Relaxed structures: Fm-3m TiC(100) on P4/nmm BaHfN2(001)

2 cells of TiC(100) on 1 of BaHfN2(001), with [010] along [100]; the film is strained by −4.7% and −4.7% in the plane and +2.3% along its normal. The learned potential PET-MAD placed the film on the substrate, for up to three pairs of terminations. DFT then relaxed up to 6 Å on each side of the interface, with the rest of the substrate held and the rest of the film rigid, and the same atoms of each slab alone.

The interface (6 Ba, 12 C, 6 Hf, 12 N and 12 Ti atoms), relaxed in r2SCAN+rVV10:
48
Lattice="4.1228 0 0 0 4.1228 0 0 0 50.4" pbc="T T F"
Ba 0.004 2.057 7.146
N 2.055 4.116 7.494
Hf 2.061 4.12 9.458
N 2.062 2.059 10.18
N 0 4.122 10.178
Hf 0.001 2.061 10.89
N 0 2.061 12.869
Ba 2.061 0 13.086
Ba 0 2.061 15.618
N 2.061 0 15.835
Hf 2.061 0 17.815
N 0 0 18.53
N 2.061 2.061 18.53
Hf 0 2.061 19.244
N 0 2.061 21.224
Ba 2.061 0 21.442
Ba 0 2.061 23.974
N 2.061 0 24.191
Hf 2.062 0 26.158
N 0 0 26.886
N 2.062 2.061 26.886
Hf 0 2.061 27.607
N 0 2.061 29.583
Ba 2.062 4.122 29.619
Ti 0 2.061 31.744
C 2.062 2.061 32.082
C 0 4.122 32.083
Ti 2.062 4.122 32.475
C 2.062 4.122 34.48
C 0 2.061 34.558
Ti 2.062 2.061 34.572
Ti 0 4.122 34.572
Ti 0 2.061 36.735
C 2.062 2.061 36.721
C 0 4.122 36.721
Ti 2.062 4.122 36.785
Ti 2.062 2.061 38.938
Ti 0 4.122 38.938
C 0 2.06 38.958
C 2.062 4.122 38.958
Ti 0 2.061 41.123
Ti 2.062 4.122 41.123
C 2.061 2.06 41.153
C 0 4.122 41.153
Ti 2.062 2.061 43.269
Ti 0.001 4.122 43.269
C 2.062 0 43.393
C 0.001 2.061 43.393

The strained slab of Fm-3m TiC(100) alone (12 C and 12 Ti atoms), relaxed in r2SCAN+rVV10:
24
Lattice="4.1228 0 0 0 4.1228 0 0 0 25.6" pbc="T T F"
C 2.063 2.061 7.238
C 0.001 4.122 7.237
Ti 0.002 2.061 7.356
Ti 2.063 4.122 7.356
C 0.001 2.061 9.479
Ti 2.063 2.061 9.521
Ti 0.002 4.122 9.521
C 2.063 4.122 9.479
Ti 0.001 2.061 11.707
C 2.063 2.061 11.687
C 0.002 4.122 11.687
Ti 2.063 4.122 11.706
C 0.002 2.06 13.912
Ti 2.063 2.061 13.893
Ti 0.002 4.122 13.893
C 2.063 4.122 13.912
Ti 0.002 2.061 16.078
C 2.063 2.06 16.108
C 0.001 4.122 16.108
Ti 2.063 4.122 16.078
Ti 2.064 2.061 18.224
Ti 0.002 4.122 18.224
C 2.064 0 18.348
C 0.002 2.061 18.348
